Relaxed structures from a DFT study of Si on In's site at the P core of the 90° Shockley partial in InP (F-43m)

They can include metastable forms and reference structures, such as a clean host or a free molecule. Learned potentials proposed many of the starting structures, and made any amorphous part.

The defect in the dipole's cell (In287P288Si, charge -1), relaxed in r2SCAN:
576
Lattice="20.4103 -20.5032 0.021 22.9027 20.5032 -0.0398 0 0 16.707" pbc="T T T"
P 21.226 -17.522 0.034
In 23.617 -16.663 0.028
P 16.283 -14.094 0.028
P 23.511 -14.101 0.014
In 18.699 -13.24 0.022
P 11.418 -10.677 0.034
P 18.68 -10.674 0.011
In 13.843 -9.806 0.011
In 8.95 -6.372 0.026
P 37.663 -3.889 0.02
P 8.852 -3.816 0.026
In 3.967 -2.986 0.026
P 39.735 -0.442 -0.012
In 1.147 0.426 0.048
In 8.191 0.404 0.043
P 36.881 2.931 0.019
In 39.289 3.842 0.004
In 17.378 3.91 -0.013
P 31.889 6.339 0.026
P 24.599 6.42 -0.014
P 17.44 6.454 -0.005
In 34.314 7.235 0.01
In 19.831 7.296 -0.013
In 27.026 7.255 -0.009
P 19.834 9.846 -0.001
P 27.054 9.818 -0.005
In 15.032 10.652 0.005
In 22.235 10.696 -0.009
In 29.475 10.675 0.009
P 14.942 13.195 0.026
P 22.175 13.25 -0.004
P 29.439 13.24 -0.005
In 17.34 14.073 -0.016
In 24.582 14.1 -0.009
P 24.46 16.654 -0.014
In 19.621 17.509 -0.007
P 3.566 -0.445 0.093
In 31.893 3.75 0.069
In 33.127 -3.047 0.202
In 14.542 0.604 0.194
P 33.817 -0.641 0.713
In 12.056 0.6 1.466
P 12.753 -3.719 1.935
P 35.98 -0.521 1.943
P 31.836 -7.353 2.034
In 12.674 -6.3 2.039
P 29.982 -0.509 1.957
P 22.942 -0.428 2.041
In 25.387 0.441 1.966
P 11.428 3.045 2.014
P 25.713 2.986 2.042
In 28.18 3.798 2.04
In 6.756 3.89 2.04
In 13.782 3.966 2.035
In 9.064 7.275 2.029
P 17.625 -17.513 2.125
In 20.03 -16.656 2.121
P 19.913 -14.097 2.108
P 27.083 -14.064 2.07
In 15.029 -13.276 2.118
In 22.315 -13.247 2.1
P 15.039 -10.69 2.105
P 22.283 -10.687 2.091
P 29.45 -10.686 2.072
In 31.855 -9.886 2.069
In 10.218 -9.771 2.125
In 17.464 -9.825 2.101
In 24.678 -9.827 2.088
P 17.527 -7.255 2.099
P 24.719 -7.272 2.077
P 10.233 -7.181 2.113
In 19.955 -6.404 2.082
In 27.114 -6.424 2.077
P 27.211 -3.872 2.054
P 5.225 -3.824 2.125
P 20.097 -3.843 2.087
In 22.52 -2.967 2.064
In 29.606 -3.043 2.062
In 36.509 -3.008 2.122
In 15.276 -2.922 2.061
P 15.901 -0.432 2.117
In 18.273 0.433 2.101
In 40.86 0.435 2.093
P 4.396 2.973 2.089
P 18.505 2.991 2.077
In 35.567 3.686 2.112
In 20.898 3.864 2.075
P 35.512 6.3 2.088
P 21 6.421 2.08
P 28.251 6.372 2.067
P 13.828 6.507 2.058
In 30.687 7.224 2.119
In 16.238 7.282 2.078
In 23.406 7.282 2.078
P 16.229 9.827 2.092
P 23.432 9.84 2.084
P 30.709 9.81 2.095
In 18.621 10.688 2.083
In 25.847 10.69 2.084
P 18.544 13.237 2.08
P 25.805 13.252 2.085
In 20.943 14.094 2.078
In 28.224 14.119 2.088
P 20.829 16.645 2.078
In 23.218 17.507 2.07
P 22.862 20.055 2.075
In 34.214 -6.494 2.185
In 7.647 -2.92 2.155
In 4.801 0.426 2.158
P 33.04 2.859 2.211
P 34.166 -3.969 2.316
P 7.254 -0.379 2.265
In 32.329 0.371 2.495
P 12.32 -0.416 3.856
In 28.814 0.419 4.008
P 30.646 -4.079 4.122
In 26.078 -2.986 4.14
In 11.643 -2.884 4.093
P 26.426 -0.443 4.112
In 37.207 0.403 4.057
P 14.914 2.998 4.115
In 10.267 3.937 4.115
In 24.512 3.852 4.138
P 10.259 6.479 4.117
P 21.229 -17.523 4.208
In 23.626 -16.668 4.2
P 16.284 -14.101 4.201
P 23.505 -14.111 4.189
In 25.897 -13.259 4.175
In 18.698 -13.247 4.195
P 11.424 -10.685 4.205
P 18.678 -10.684 4.186
P 25.85 -10.706 4.171
In 28.244 -9.88 4.16
In 13.837 -9.771 4.184
In 21.088 -9.832 4.179
P 21.141 -7.272 4.173
P 28.25 -7.34 4.158
P 13.869 -7.184 4.159
In 30.66 -6.593 4.16
In 16.321 -6.364 4.186
In 23.541 -6.403 4.164
In 9.03 -6.244 4.204
P 37.689 -3.871 4.208
P 16.432 -3.798 4.19
P 23.676 -3.848 4.154
P 9.067 -3.637 4.211
In 3.934 -2.997 4.202
In 18.898 -2.964 4.172
P 3.548 -0.452 4.194
P 19.358 -0.431 4.225
P 39.683 -0.434 4.166
In 1.139 0.426 4.186
In 14.711 0.419 4.19
In 21.787 0.439 4.161
P 29.363 2.934 4.159
P 22.089 2.99 4.152
P 36.874 2.962 4.193
P 7.879 3.103 4.15
In 17.306 3.847 4.154
In 39.292 3.837 4.169
P 31.884 6.34 4.229
P 17.397 6.408 4.169
P 24.619 6.415 4.155
In 34.318 7.225 4.176
In 12.65 7.303 4.159
In 19.794 7.269 4.164
In 27.046 7.262 4.156
P 12.634 9.842 4.16
P 19.808 9.826 4.173
P 27.083 9.835 4.164
In 15.043 10.638 4.192
In 22.211 10.685 4.17
In 29.506 10.72 4.176
P 15.004 13.171 4.232
P 22.146 13.24 4.172
P 29.509 13.304 4.168
In 17.371 14.087 4.186
In 24.557 14.089 4.168
P 24.433 16.644 4.164
In 19.641 17.53 4.169
In 31.87 3.753 4.293
In 32.942 -3.115 4.395
In 8.368 0.585 4.394
P 32.244 -0.634 4.98
In 10.851 0.59 5.659
P 30.189 -0.656 5.883
P 29.449 -10.687 6.248
In 27.106 -6.449 6.241
P 27.184 -3.901 6.234
In 29.582 -3.14 6.188
In 22.524 -2.977 6.248
P 36.153 -0.453 6.202
P 22.939 -0.439 6.25
In 40.875 0.436 6.245
In 25.343 0.458 6.227
P 11.437 3.043 6.179
P 18.482 2.986 6.242
P 25.693 2.999 6.239
In 20.889 3.848 6.234
In 28.145 3.834 6.229
In 13.818 3.885 6.224
P 13.823 6.448 6.243
P 20.996 6.41 6.245
In 9.063 7.269 6.215
In 23.404 7.268 6.24
P 25.796 13.234 6.249
In 28.212 14.097 6.248
P 17.613 -17.514 6.304
In 20.022 -16.662 6.297
P 19.906 -14.101 6.287
P 27.082 -14.072 6.276
In 22.31 -13.253 6.278
In 15.073 -13.229 6.289
P 15.056 -10.657 6.27
P 22.276 -10.692 6.271
In 31.847 -9.867 6.276
In 10.221 -9.776 6.292
In 17.481 -9.814 6.275
In 24.672 -9.833 6.254
P 17.54 -7.252 6.264
P 24.708 -7.279 6.256
P 31.83 -7.332 6.31
P 10.234 -7.186 6.289
In 34.223 -6.502 6.338
In 19.966 -6.404 6.268
In 12.674 -6.302 6.27
P 5.202 -3.852 6.279
P 20.103 -3.847 6.252
P 12.741 -3.715 6.274
In 36.495 -2.991 6.283
In 7.612 -2.927 6.276
In 15.245 -2.906 6.298
P 7 -0.437 6.325
In 4.63 0.417 6.316
In 18.115 0.439 6.297
P 4.384 2.977 6.275
In 35.654 3.831 6.297
In 6.755 3.879 6.266
P 28.241 6.398 6.256
P 35.56 6.4 6.272
In 30.676 7.249 6.298
In 16.223 7.268 6.262
P 16.223 9.817 6.287
P 23.428 9.827 6.25
P 30.705 9.828 6.272
In 18.617 10.68 6.264
In 25.845 10.674 6.25
P 18.547 13.229 6.282
In 20.944 14.099 6.267
P 20.831 16.652 6.261
In 23.221 17.517 6.257
P 22.899 20.07 6.253
P 34.18 -3.973 6.414
P 15.655 -0.366 6.411
P 33.224 2.939 6.383
In 33.784 0.436 6.721
P 10.579 -0.437 8.033
In 29.145 0.391 8.139
P 26.633 -0.436 8.231
In 25.891 -13.212 8.347
P 25.863 -10.663 8.345
In 28.263 -9.842 8.326
P 28.285 -7.294 8.336
P 13.896 -7.231 8.336
P 30.748 -3.911 8.319
P 16.479 -3.837 8.344
P 23.697 -3.837 8.34
In 18.922 -2.981 8.343
In 26.101 -2.955 8.315
In 11.269 -2.907 8.266
P 19.354 -0.447 8.335
P 39.739 -0.442 8.345
In 21.756 0.448 8.315
In 37.312 0.372 8.317
P 29.407 2.94 8.292
P 7.938 2.983 8.332
P 22.069 2.996 8.329
P 15.002 3.117 8.327
In 10.296 3.896 8.277
In 17.378 3.91 8.337
In 24.49 3.865 8.322
P 10.257 6.447 8.297
P 24.599 6.42 8.336
P 17.44 6.454 8.343
In 12.644 7.292 8.334
In 19.832 7.296 8.337
In 27.027 7.255 8.344
P 19.834 9.846 8.347
P 27.054 9.818 8.346
In 22.235 10.696 8.342
P 22.175 13.25 8.346
P 29.439 13.24 8.346
In 24.582 14.1 8.342
P 24.46 16.654 8.34
In 19.619 17.509 8.349
P 21.226 -17.522 8.387
In 23.617 -16.663 8.38
P 16.284 -14.093 8.384
P 23.511 -14.101 8.367
In 18.701 -13.239 8.378
P 11.419 -10.676 8.388
P 18.682 -10.673 8.369
In 13.843 -9.805 8.365
In 21.095 -9.821 8.362
P 21.164 -7.258 8.364
In 8.95 -6.373 8.379
In 16.335 -6.393 8.354
In 23.579 -6.398 8.363
In 30.665 -6.445 8.397
P 37.659 -3.886 8.376
P 8.852 -3.816 8.379
In 3.967 -2.986 8.38
P 3.566 -0.445 8.449
In 1.147 0.426 8.402
In 8.191 0.404 8.397
P 36.884 2.934 8.375
In 31.894 3.756 8.433
In 39.291 3.844 8.36
P 31.889 6.344 8.384
In 34.315 7.237 8.365
P 12.621 9.849 8.362
In 15.03 10.655 8.378
In 29.475 10.676 8.361
P 14.939 13.198 8.449
In 17.337 14.075 8.372
In 33.125 -3.042 8.528
In 14.541 0.604 8.543
P 33.816 -0.643 9.056
In 12.056 0.597 9.819
P 12.751 -3.72 10.287
P 29.989 -0.559 10.33
P 35.981 -0.516 10.297
In 25.38 0.446 10.315
P 27.086 -14.056 10.423
P 22.297 -10.679 10.448
P 29.446 -10.683 10.413
In 24.695 -9.82 10.441
In 19.948 -6.401 10.444
In 27.176 -6.41 10.432
In 12.672 -6.301 10.391
P 27.21 -3.866 10.418
P 20.092 -3.84 10.442
In 29.618 -3.105 10.413
In 22.513 -2.96 10.417
In 15.274 -2.924 10.411
P 22.936 -0.422 10.395
In 40.863 0.438 10.448
P 4.399 2.978 10.443
P 11.428 3.043 10.367
P 18.505 2.99 10.426
P 25.709 2.99 10.396
In 28.176 3.801 10.401
In 6.758 3.896 10.395
In 20.898 3.863 10.424
In 13.788 3.95 10.393
P 35.51 6.297 10.442
P 21.002 6.42 10.428
P 28.248 6.374 10.424
P 13.842 6.487 10.423
In 9.068 7.272 10.38
In 16.249 7.272 10.434
In 23.407 7.282 10.429
P 16.245 9.817 10.448
P 23.434 9.84 10.434
P 30.707 9.811 10.449
In 18.635 10.683 10.439
In 25.849 10.692 10.435
P 18.567 13.232 10.443
P 25.809 13.253 10.435
In 20.96 14.096 10.434
In 28.227 14.12 10.44
P 20.832 16.646 10.432
In 23.221 17.511 10.425
P 22.866 20.06 10.432
P 17.63 -17.51 10.48
In 20.035 -16.651 10.476
P 19.92 -14.092 10.464
In 15.027 -13.277 10.472
In 22.323 -13.24 10.455
P 15.038 -10.691 10.46
In 31.832 -9.859 10.481
In 10.217 -9.771 10.479
In 17.462 -9.824 10.457
P 17.522 -7.254 10.456
P 24.774 -7.264 10.458
P 10.231 -7.182 10.466
P 5.226 -3.823 10.479
In 36.511 -3.001 10.476
In 7.648 -2.92 10.508
P 15.901 -0.435 10.465
In 4.803 0.43 10.512
In 18.271 0.432 10.451
In 35.566 3.682 10.468
In 30.685 7.226 10.475
P 31.723 -7.275 10.637
In 34.183 -6.477 10.593
P 7.255 -0.378 10.62
P 33.038 2.845 10.569
P 34.157 -3.959 10.657
In 32.333 0.351 10.846
P 12.32 -0.419 12.209
In 11.642 -2.886 12.447
In 28.807 0.404 12.354
In 37.208 0.402 12.41
P 23.529 -14.086 12.542
In 18.7 -13.244 12.549
In 25.923 -13.222 12.529
P 18.682 -10.681 12.54
P 25.901 -10.653 12.525
In 13.833 -9.774 12.538
In 21.093 -9.828 12.533
In 28.311 -9.847 12.515
P 21.15 -7.268 12.526
P 28.489 -7.255 12.514
P 13.862 -7.186 12.513
Si 30.656 -6.537 12.519
In 16.311 -6.364 12.54
In 23.552 -6.397 12.517
P 30.649 -4.274 12.492
P 16.426 -3.798 12.543
P 23.669 -3.843 12.507
In 18.891 -2.96 12.524
In 26.066 -2.975 12.494
P 3.55 -0.449 12.548
P 26.414 -0.437 12.465
P 39.684 -0.433 12.52
In 1.145 0.436 12.54
In 14.714 0.407 12.543
In 21.78 0.444 12.513
P 29.359 2.919 12.513
P 14.922 2.983 12.468
P 22.084 2.994 12.506
P 36.877 2.96 12.547
P 7.88 3.105 12.504
In 17.311 3.838 12.507
In 39.294 3.838 12.523
In 10.27 3.935 12.468
In 24.507 3.855 12.491
P 17.408 6.398 12.522
P 24.617 6.418 12.508
P 10.261 6.481 12.47
In 34.315 7.221 12.53
In 12.657 7.284 12.513
In 19.803 7.263 12.517
In 27.043 7.268 12.509
P 12.655 9.827 12.513
P 19.821 9.819 12.525
P 27.081 9.839 12.517
In 15.064 10.625 12.545
In 22.221 10.684 12.523
In 29.505 10.722 12.53
P 22.162 13.239 12.525
P 29.508 13.305 12.522
In 17.39 14.087 12.538
In 24.568 14.092 12.521
P 24.437 16.646 12.517
In 19.644 17.531 12.521
P 21.241 -17.511 12.562
In 23.638 -16.649 12.554
P 16.286 -14.1 12.555
P 11.421 -10.689 12.559
In 9.03 -6.244 12.558
P 37.69 -3.872 12.558
P 9.067 -3.636 12.565
In 3.937 -2.994 12.555
P 19.352 -0.428 12.579
In 31.865 3.746 12.645
P 31.881 6.334 12.582
P 15.023 13.159 12.584
In 8.369 0.586 12.748
In 32.945 -3.176 12.753
P 32.232 -0.702 13.316
In 10.852 0.589 14.012
P 30.174 -0.72 14.208
P 31.723 -7.254 14.42
P 11.437 3.041 14.532
In 20.026 -16.658 14.65
P 19.913 -14.096 14.639
P 27.084 -14.063 14.63
In 15.068 -13.234 14.642
In 22.318 -13.247 14.63
P 15.053 -10.661 14.622
P 22.29 -10.685 14.621
P 29.447 -10.686 14.615
In 10.219 -9.777 14.645
In 17.477 -9.816 14.626
In 24.687 -9.827 14.609
In 31.826 -9.841 14.573
P 17.533 -7.253 14.614
P 24.762 -7.273 14.582
P 10.232 -7.187 14.643
In 34.197 -6.491 14.639
In 19.956 -6.402 14.613
In 27.166 -6.438 14.595
In 12.671 -6.303 14.625
P 5.203 -3.851 14.632
P 27.177 -3.898 14.581
P 20.096 -3.846 14.603
P 12.74 -3.716 14.628
In 29.584 -3.2 14.556
In 22.514 -2.97 14.6
In 36.503 -2.995 14.636
In 7.613 -2.927 14.63
P 36.149 -0.46 14.552
P 22.93 -0.434 14.602
In 40.876 0.438 14.599
In 25.332 0.463 14.581
P 4.386 2.983 14.628
P 18.482 2.984 14.6
P 25.688 3.002 14.591
In 20.889 3.848 14.592
In 28.139 3.838 14.575
In 35.644 3.816 14.648
In 6.757 3.885 14.618
In 13.824 3.867 14.574
P 13.837 6.426 14.586
P 20.997 6.409 14.603
P 28.237 6.401 14.605
P 35.554 6.389 14.625
In 9.068 7.266 14.571
In 16.234 7.257 14.612
In 23.405 7.268 14.596
P 16.241 9.805 14.636
P 23.431 9.827 14.607
P 30.703 9.827 14.625
In 18.631 10.674 14.614
In 25.846 10.676 14.606
P 18.571 13.223 14.623
P 25.798 13.236 14.606
In 20.961 14.101 14.617
In 28.214 14.098 14.603
P 20.836 16.653 14.613
In 23.224 17.521 14.609
P 22.901 20.074 14.604
P 17.617 -17.512 14.657
In 15.243 -2.907 14.654
P 7.001 -0.436 14.678
In 4.633 0.422 14.669
In 18.114 0.438 14.654
P 33.215 2.909 14.727
In 30.675 7.248 14.65
P 34.182 -3.974 14.784
P 15.655 -0.369 14.768
In 33.768 0.398 15.067
P 10.58 -0.436 16.387
In 29.131 0.392 16.468
In 11.269 -2.906 16.621
P 26.625 -0.439 16.578
P 29.405 2.94 16.627
In 10.296 3.896 16.63
P 12.623 9.847 16.642
In 25.891 -13.212 16.706
P 25.864 -10.663 16.703
In 21.094 -9.822 16.71
In 28.263 -9.843 16.702
P 21.161 -7.26 16.697
P 28.286 -7.294 16.697
P 13.896 -7.232 16.689
In 16.334 -6.393 16.707
In 23.577 -6.399 16.681
In 30.666 -6.442 16.663
P 30.747 -3.907 16.685
P 16.479 -3.837 16.7
P 23.692 -3.839 16.683
In 18.921 -2.981 16.699
In 26.095 -2.959 16.675
P 19.354 -0.447 16.692
In 21.756 0.448 16.674
In 37.306 0.369 16.669
P 7.937 2.983 16.683
P 22.068 2.996 16.686
P 15.003 3.118 16.686
In 24.49 3.865 16.679
P 10.257 6.446 16.652
In 12.645 7.291 16.653
